Relaxed structures: R3m MoS2(0001) on P63/mmc MoSe2(0001)

7 cells of MoS2(0001) on 7 of MoSe2(0001), with [5-1-40] along [5-4-10]; the film is strained by +4.2% and +4.2% in the plane and −1.9% along its normal. The learned potential PET-MAD placed the film on the substrate, for up to three pairs of terminations. DFT then relaxed up to 6 Å on each side of the interface, with the rest of the substrate held and the rest of the film rigid, and the same atoms of each slab alone.

The interface (56 Mo, 56 S and 56 Se atoms), relaxed in r2SCAN+rVV10:
168
Lattice="-1.655 8.5995 0 -6.6199 -5.733 0 0 0 61.44" pbc="T T F"
Se -6.615 -1.911 6.923
Se -3.305 -1.911 6.923
Se -4.96 0.955 6.923
Se -1.65 0.955 6.923
Se -6.615 3.822 6.923
Se -3.305 3.822 6.923
Se -1.65 6.688 6.923
Mo -6.617 -3.823 8.577
Mo -4.962 -0.956 8.577
Mo -1.652 -0.956 8.577
Mo -6.617 1.91 8.577
Mo -3.307 1.91 8.577
Mo -4.962 4.777 8.577
Mo -1.652 4.777 8.577
Se -6.617 -1.912 10.226
Se -3.307 -1.912 10.226
Se -4.962 0.954 10.226
Se -1.653 0.954 10.226
Se -6.617 3.821 10.226
Se -3.308 3.821 10.226
Se -1.653 6.687 10.226
Se -6.62 -3.822 13.511
Se -4.965 -0.955 13.511
Se -1.655 -0.956 13.511
Se -6.62 1.911 13.511
Se -3.31 1.911 13.511
Se -4.965 4.777 13.511
Se -1.655 4.777 13.511
Mo -6.62 -1.911 15.171
Mo -3.31 -1.911 15.171
Mo -4.965 0.956 15.171
Mo -1.655 0.955 15.171
Mo -6.62 3.822 15.171
Mo -3.31 3.822 15.171
Mo -1.655 6.689 15.171
Se -6.62 -3.822 16.83
Se -4.965 -0.955 16.83
Se -1.655 -0.956 16.83
Se -6.62 1.911 16.83
Se -3.31 1.911 16.83
Se -4.965 4.777 16.83
Se -1.655 4.777 16.83
Se -6.62 -1.911 20.074
Se -3.31 -1.911 20.074
Se -4.965 0.956 20.074
Se -1.655 0.955 20.074
Se -6.62 3.822 20.074
Se -3.31 3.822 20.074
Se -1.655 6.689 20.074
Mo -6.62 -3.822 21.733
Mo -4.965 -0.955 21.733
Mo -1.655 -0.956 21.733
Mo -6.62 1.911 21.733
Mo -3.31 1.911 21.733
Mo -4.965 4.777 21.733
Mo -1.655 4.777 21.733
Se -6.62 -1.911 23.393
Se -3.31 -1.911 23.393
Se -4.965 0.956 23.393
Se -1.655 0.955 23.393
Se -6.62 3.822 23.393
Se -3.31 3.822 23.393
Se -1.655 6.689 23.393
Se -6.621 -3.821 26.623
Se -4.972 -0.951 26.624
Se -1.66 -0.956 26.623
Se -6.624 1.911 26.625
Se -3.315 1.917 26.623
Se -4.968 4.781 26.622
Se -1.655 4.782 26.625
Mo -6.623 -1.912 28.282
Mo -3.32 -1.91 28.279
Mo -4.97 0.959 28.282
Mo -1.659 0.956 28.276
Mo -6.619 3.819 28.279
Mo -3.311 3.831 28.279
Mo -1.66 6.69 28.284
Se -6.617 -3.831 29.929
Se -4.971 -0.951 29.939
Se -1.672 -0.955 29.93
Se -6.624 1.914 29.942
Se -3.309 1.924 29.925
Se -4.968 4.782 29.94
Se -1.654 4.78 29.94
S -7.026 -3.142 33.324
S -3.939 -1.927 33.314
S -0.863 -0.688 33.322
S -6.547 0.124 33.308
S -3.475 1.343 33.327
S -6.075 3.406 33.313
S -3.009 4.626 33.314
Mo -6.31 -4.921 34.834
Mo -5.836 -1.647 34.829
Mo -2.761 -0.425 34.835
Mo -5.369 1.625 34.829
Mo -2.296 2.854 34.834
Mo -4.893 4.901 34.834
Mo -1.818 6.128 34.827
S -7.021 -3.146 36.346
S -3.946 -1.923 36.345
S -0.868 -0.696 36.345
S -6.548 0.125 36.342
S -3.477 1.351 36.346
S -6.075 3.4 36.345
S -3.001 4.63 36.345
S -5.13 -3.42 39.364
S -4.657 -0.144 39.364
S -1.584 1.084 39.364
S -7.258 1.903 39.364
S -4.184 3.132 39.364
S -1.111 4.36 39.364
S -3.711 6.408 39.364
Mo -7.02 -3.146 40.882
Mo -3.947 -1.918 40.882
Mo -0.873 -0.689 40.882
Mo -6.547 0.13 40.882
Mo -3.474 1.358 40.882
Mo -6.075 3.406 40.882
Mo -3.001 4.634 40.882
S -5.128 -3.421 42.401
S -4.655 -0.145 42.401
S -1.581 1.084 42.401
S -7.256 1.903 42.401
S -4.182 3.131 42.401
S -1.109 4.36 42.401
S -3.709 6.407 42.401
S -6.312 -4.922 45.448
S -5.839 -1.646 45.448
S -2.766 -0.417 45.448
S -5.367 1.63 45.448
S -2.293 2.859 45.448
S -4.894 4.906 45.448
S -1.82 6.135 45.448
Mo -5.129 -3.419 46.966
Mo -4.656 -0.143 46.966
Mo -1.583 1.085 46.966
Mo -7.257 1.904 46.966
Mo -4.183 3.133 46.966
Mo -1.11 4.361 46.966
Mo -3.71 6.409 46.966
S -6.31 -4.922 48.486
S -5.837 -1.646 48.486
S -2.764 -0.418 48.486
S -5.364 1.63 48.486
S -2.291 2.858 48.486
S -4.891 4.906 48.486
S -1.818 6.135 48.486
S -7.027 -3.147 51.5
S -3.954 -1.918 51.5
S -0.88 -0.69 51.5
S -6.554 0.13 51.5
S -3.481 1.358 51.5
S -6.082 3.406 51.5
S -3.008 4.634 51.5
Mo -6.316 -4.922 53.018
Mo -5.843 -1.646 53.018
Mo -2.769 -0.417 53.018
Mo -5.37 1.63 53.018
Mo -2.296 2.859 53.018
Mo -4.897 4.906 53.018
Mo -1.824 6.135 53.018
S -7.024 -3.147 54.537
S -3.951 -1.919 54.537
S -0.877 -0.69 54.537
S -6.552 0.129 54.537
S -3.478 1.357 54.537
S -6.079 3.405 54.537
S -3.005 4.633 54.537

The strained slab of R3m MoS2(0001) alone (28 Mo and 56 S atoms), relaxed in r2SCAN+rVV10:
84
Lattice="-1.655 8.5995 0 -6.6199 -5.733 0 0 0 34.56" pbc="T T F"
S -7.02 -3.147 6.672
S -3.947 -1.919 6.672
S -0.873 -0.69 6.672
S -6.548 0.129 6.672
S -3.474 1.357 6.672
S -6.075 3.405 6.672
S -3.001 4.633 6.672
Mo -6.312 -4.922 8.186
Mo -5.839 -1.646 8.186
Mo -2.765 -0.418 8.186
Mo -5.366 1.63 8.186
Mo -2.292 2.858 8.186
Mo -4.893 4.906 8.186
Mo -1.819 6.134 8.186
S -7.02 -3.147 9.699
S -3.947 -1.919 9.699
S -0.873 -0.69 9.699
S -6.548 0.129 9.699
S -3.474 1.357 9.699
S -6.075 3.405 9.699
S -3.001 4.633 9.699
S -5.129 -3.422 12.71
S -4.656 -0.146 12.71
S -1.583 1.082 12.71
S -7.257 1.901 12.71
S -4.183 3.13 12.71
S -1.11 4.358 12.71
S -3.711 6.406 12.71
Mo -7.019 -3.149 14.229
Mo -3.946 -1.92 14.229
Mo -0.872 -0.692 14.229
Mo -6.546 0.127 14.229
Mo -3.473 1.356 14.229
Mo -6.074 3.403 14.229
Mo -3 4.632 14.229
S -5.127 -3.423 15.748
S -4.654 -0.147 15.748
S -1.58 1.082 15.748
S -7.255 1.901 15.748
S -4.181 3.129 15.748
S -1.108 4.357 15.748
S -3.708 6.405 15.748
S -6.311 -4.924 18.795
S -5.838 -1.648 18.795
S -2.765 -0.419 18.795
S -5.365 1.628 18.795
S -2.292 2.857 18.795
S -4.893 4.904 18.795
S -1.819 6.133 18.795
Mo -5.128 -3.422 20.313
Mo -4.655 -0.146 20.313
Mo -1.582 1.083 20.313
Mo -7.256 1.902 20.313
Mo -4.182 3.13 20.313
Mo -1.109 4.359 20.313
Mo -3.709 6.406 20.313
S -6.309 -4.924 21.832
S -5.836 -1.648 21.832
S -2.763 -0.42 21.832
S -5.363 1.628 21.832
S -2.29 2.856 21.832
S -4.89 4.904 21.832
S -1.817 6.132 21.832
S -7.026 -3.149 24.847
S -3.953 -1.92 24.847
S -0.879 -0.692 24.847
S -6.553 0.127 24.847
S -3.48 1.356 24.847
S -6.081 3.403 24.847
S -3.007 4.632 24.847
Mo -6.315 -4.924 26.365
Mo -5.842 -1.648 26.365
Mo -2.768 -0.42 26.365
Mo -5.369 1.628 26.365
Mo -2.296 2.856 26.365
Mo -4.896 4.904 26.365
Mo -1.823 6.132 26.365
S -7.023 -3.15 27.884
S -3.95 -1.921 27.884
S -0.876 -0.693 27.884
S -6.551 0.126 27.884
S -3.477 1.355 27.884
S -6.078 3.402 27.884
S -3.004 4.631 27.884
